Relaxed structures: Fm-3m NaCl(100) on Pnma BaCO3(101)

4 cells of NaCl(100) on 1 of BaCO3(101), with [001] along [010]; the film is strained by −1.8% and −4.1% in the plane and +1.4% along its normal. The learned potential PET-MAD placed the film on the substrate, for up to three pairs of terminations. DFT then relaxed up to 6 Å on each side of the interface, with the rest of the substrate held and the rest of the film rigid, and the same atoms of each slab alone.

The interface (16 Ba, 16 C, 28 Cl, 28 Na and 48 O atoms), relaxed in r2SCAN+rVV10:
136
Lattice="5.3228 0 0 0 10.9029 0 0 0 51.84" pbc="T T F"
O 2.86 10.708 6.521
O 5.108 10.702 6.531
C 3.984 0.339 6.82
Ba 1.323 2.091 6.886
O 0.213 4.519 7.337
O 3.985 1.497 7.432
O 2.439 4.506 7.351
C 1.327 5.086 7.611
Ba 1.328 8.829 7.626
O 1.331 6.248 8.209
O 3.989 8.286 8.474
Ba 3.989 5.659 9.235
C 3.989 9.294 9.27
O 1.33 2.111 9.505
O 2.875 9.822 9.649
O 5.105 9.817 9.654
Ba 3.992 1.452 10.214
C 1.33 3.216 10.182
O 2.446 3.745 10.539
O 0.215 3.75 10.533
O 2.871 7.011 11.553
O 5.113 7.011 11.553
C 3.992 7.542 11.925
Ba 1.331 9.323 11.877
O 0.21 0.952 12.417
O 2.452 0.952 12.417
O 3.992 8.628 12.629
Ba 1.331 5.095 12.737
C 1.331 1.482 12.791
O 1.331 2.512 13.575
O 3.992 4.622 13.645
C 3.992 5.652 14.429
Ba 3.992 2.038 14.483
O 1.331 9.408 14.591
O 2.871 6.181 14.803
O 5.113 6.181 14.803
Ba 3.992 8.714 15.344
C 1.331 10.495 15.295
O 0.21 0.122 15.667
O 2.452 0.122 15.667
O 2.871 3.404 16.683
O 5.113 3.404 16.683
Ba 1.331 5.716 17.006
C 3.992 3.935 17.056
O 0.21 8.248 17.547
O 2.452 8.248 17.547
O 3.992 5.021 17.759
Ba 1.331 1.488 17.867
C 1.331 8.778 17.921
O 1.331 9.807 18.705
O 3.992 1.014 18.775
C 3.992 2.044 19.559
Ba 3.992 9.334 19.613
O 1.331 5.801 19.721
O 2.871 2.574 19.933
O 5.113 2.574 19.933
C 1.331 6.887 20.425
Ba 3.992 5.106 20.474
O 0.214 7.411 20.8
O 2.447 7.411 20.8
O 2.876 10.665 21.831
O 5.11 10.663 21.832
Ba 1.332 2.082 22.107
C 3.993 0.295 22.187
O 0.214 4.62 22.698
O 2.452 4.62 22.697
O 3.993 1.397 22.864
C 1.333 5.144 23.073
Ba 1.333 8.742 23.083
O 1.334 6.16 23.861
O 3.995 8.218 24.09
O 1.334 1.955 24.813
Ba 3.995 5.641 24.801
C 3.996 9.323 24.766
O 2.876 9.884 25.071
O 5.115 9.883 25.07
C 1.334 3.114 25.396
Ba 3.995 1.419 25.507
O 0.222 3.671 25.707
O 2.448 3.672 25.701
Na 1.339 9.924 26.908
Cl 1.357 7.223 27.278
Na 1.349 4.513 27.758
Cl 1.362 1.76 28.23
Cl 4.018 10.223 28.212
Cl 4.011 4.757 28.397
Na 4.015 7.506 28.375
Na 4.025 2.045 28.786
Cl 1.357 4.655 31.14
Cl 4.021 7.412 31.111
Na 4.022 10.13 31.085
Na 1.361 1.882 31.172
Na 4.019 4.699 31.187
Cl 1.36 10.07 31.218
Cl 4.022 1.953 31.341
Na 1.359 7.379 31.271
Cl 1.359 1.933 34.025
Na 4.021 1.933 34.025
Na 1.359 4.658 34.025
Cl 4.021 4.658 34.025
Cl 1.359 7.384 34.025
Na 4.021 7.384 34.025
Na 1.359 10.11 34.025
Cl 4.021 10.11 34.025
Na 1.359 1.933 36.839
Cl 4.021 1.933 36.839
Cl 1.359 4.658 36.839
Na 4.021 4.658 36.839
Na 1.359 7.384 36.839
Cl 4.021 7.384 36.839
Cl 1.359 10.11 36.839
Na 4.021 10.11 36.839
Cl 1.359 1.933 39.652
Na 4.021 1.933 39.652
Na 1.359 4.658 39.652
Cl 4.021 4.658 39.652
Cl 1.359 7.384 39.652
Na 4.021 7.384 39.652
Na 1.359 10.11 39.652
Cl 4.021 10.11 39.652
Na 1.369 1.939 42.484
Cl 4.028 1.935 42.451
Cl 1.366 4.66 42.451
Na 4.031 4.665 42.484
Na 1.369 7.391 42.484
Cl 4.028 7.386 42.451
Cl 1.366 10.112 42.451
Na 4.031 10.117 42.484
Na 4.025 1.936 45.219
Na 1.364 4.662 45.219
Na 4.025 7.387 45.219
Na 1.364 10.113 45.219
Cl 1.365 1.934 45.335
Cl 4.026 4.66 45.335
Cl 1.365 7.386 45.335
Cl 4.026 10.111 45.335

The strained slab of Fm-3m NaCl(100) alone (28 Cl and 28 Na atoms), relaxed in r2SCAN+rVV10:
56
Lattice="5.3228 0 0 0 10.9029 0 0 0 30.24" pbc="T T F"
Cl 1.365 1.925 6.625
Cl 4.026 4.651 6.625
Cl 1.365 7.377 6.625
Cl 4.026 10.102 6.625
Na 4.026 1.926 6.746
Na 1.364 4.652 6.746
Na 4.026 7.378 6.746
Na 1.364 10.103 6.746
Na 1.362 1.925 9.471
Cl 4.024 1.924 9.508
Cl 1.362 4.649 9.508
Na 4.024 4.651 9.471
Na 1.362 7.376 9.471
Cl 4.024 7.375 9.508
Cl 1.362 10.101 9.508
Na 4.024 10.102 9.471
Cl 1.36 1.924 12.305
Na 4.022 1.924 12.305
Na 1.36 4.65 12.305
Cl 4.022 4.65 12.305
Cl 1.36 7.375 12.305
Na 4.022 7.375 12.305
Na 1.36 10.101 12.305
Cl 4.022 10.101 12.305
Na 1.36 1.924 15.119
Cl 4.022 1.924 15.119
Cl 1.36 4.65 15.119
Na 4.022 4.65 15.119
Na 1.36 7.375 15.119
Cl 4.022 7.375 15.119
Cl 1.36 10.101 15.119
Na 4.022 10.101 15.119
Cl 1.36 1.924 17.932
Na 4.022 1.924 17.932
Na 1.36 4.65 17.932
Cl 4.022 4.65 17.932
Cl 1.36 7.375 17.932
Na 4.022 7.375 17.932
Na 1.36 10.101 17.932
Cl 4.022 10.101 17.932
Cl 4.029 1.926 20.73
Cl 1.367 4.652 20.73
Cl 4.029 7.377 20.73
Cl 1.367 10.103 20.73
Na 1.37 1.931 20.764
Na 4.032 4.656 20.764
Na 1.37 7.382 20.764
Na 4.032 10.108 20.764
Na 4.026 1.927 23.499
Na 1.365 4.653 23.499
Na 4.026 7.378 23.499
Na 1.365 10.104 23.499
Cl 1.365 1.925 23.615
Cl 4.027 4.651 23.615
Cl 1.365 7.377 23.615
Cl 4.027 10.102 23.615
